Relaxed point defects in In3Ga5O12 (Ia-3d)

Each is one defect in a periodic cell, named by the atoms that it adds and removes. Nearby atoms may have rearranged, and its site needn't be the most stable one. Unless it was free, the lattice is the bulk crystal's, which may come from another functional.

One interstitial B atom (BGa20In12O48, charge +3), loosely relaxed in r2SCAN:
81
Lattice="6.0544 6.0544 -6.0544 6.0544 6.0544 6.0544 6.0544 -6.0544 -6.0544" pbc="T T T"
O 11.427 0.753 -10.171
B 10.448 1.714 -9.708
O 10.941 3.001 -9.018
O 13.417 2.301 -8.855
Ga 10.529 -0.538 -8.823
O 9.542 1.105 -8.702
Ga 12.172 2.85 -7.597
O 8.447 3.252 -7.188
O 7.97 -0.191 -6.715
O 12.728 4.202 -6.506
O 6.712 -4.215 -6.265
O 11.416 1.794 -6.318
Ga 9.187 -1.43 -6.104
Ga 6.082 0.032 -6.069
In 15.079 4.53 -6.113
Ga 9.024 4.543 -5.993
Ga 18.093 6.072 -6.011
In 9.093 1.525 -5.867
O 6.728 1.84 -5.717
O 13.833 6.35 -5.456
O 10.357 -0.298 -5.279
O 7.809 5.752 -5.237
O 8.57 -2.728 -4.975
O 14.345 2.705 -4.868
O 9.759 3.358 -4.811
In 6.411 -2.822 -4.601
In 12.09 3.048 -4.547
Ga 6.064 3.052 -4.524
O 11.784 5.342 -4.292
O 6.358 -0.705 -4.152
O 12.48 0.698 -4.145
O 15.341 4.831 -3.901
O 8.787 1.2 -3.654
O 9.473 7.253 -3.729
O 4.805 2.38 -3.371
O 7.265 3.681 -3.294
O 13.261 8.392 -3.306
In 4.558 0.25 -3.062
Ga 15.056 3.076 -3.079
In 13.604 6.061 -3.127
Ga 7.588 0.001 -2.971
In 10.644 -0.007 -3
Ga 9.108 3.036 -2.987
Ga 10.639 6.023 -3.033
In 7.656 6.072 -2.974
Ga 9.184 9.065 -3.01
O 10.925 2.34 -2.712
O 13.278 3.781 -2.659
O 8.777 -1.236 -2.353
O 9.419 4.868 -2.312
O 2.719 1.354 -2.185
O 6.346 0.757 -1.843
O 5.983 5.438 -1.807
O 11.847 6.702 -1.842
Ga 12.086 3.02 -1.485
In 6.138 3.063 -1.492
O 3.919 3.895 -1.528
In 12.07 9.078 -1.457
O 9.814 8.774 -1.166
O 8.454 2.794 -1.134
O 4.164 -0.352 -0.74
O 10.261 0.294 -0.741
O 7.942 6.385 -0.636
O 11.409 4.213 -0.233
Ga 5.987 -0.031 -0.065
Ga 9.013 1.448 -0.068
In 9.122 4.601 -0.033
Ga 9.115 7.595 0.045
In 3.015 1.433 0.077
Ga 6.138 6.066 0.099
O 5.249 1.913 0.226
O 6.83 4.23 0.389
O 11.419 10.316 0.351
O 10.322 6.386 0.715
O 9.664 2.427 1.351
Ga 6.011 3.027 1.505
O 8.918 4.957 2.458
O 4.898 3.74 2.769
Ga 8.85 3.202 3.099
Ga 7.617 6.14 3.142
O 6.447 5.359 4.305
